Relaxed crystal structures

Ta2V4O9 (R-3c), relaxed in r2SCAN+U:
{"group": "R-3c", "cell": {"a": 5.078, "c": 43.531}, "sites": [["Ta", "12c", 0, 0, 0.0538], ["V", "12c", 0, 0, 0.2774], ["V", "12c", 0, 0, 0.3369], ["O", "18e", 0.3454, 0, 0.25], ["O", "36f", 0.3394, 0.3179, 0.3045]]}

Ta2V4O9 (R-3), relaxed in r2SCAN+U:
{"group": "R-3", "cell": {"a": 5.122, "c": 43.392}, "sites": [["Ta", "6c", 0, 0, 0.2755], ["Ta", "6c", 0, 0, 0.447], ["V", "6c", 0, 0, 0.3379], ["V", "6c", 0, 0, 0.0523], ["V", "6c", 0, 0, 0.1104], ["V", "6c", 0, 0, 0.1702], ["O", "18f", 0.3629, 0.3368, 0.0298], ["O", "18f", 0.3377, -0.0064, 0.0839], ["O", "18f", 0.3179, 0.3393, 0.138]]}
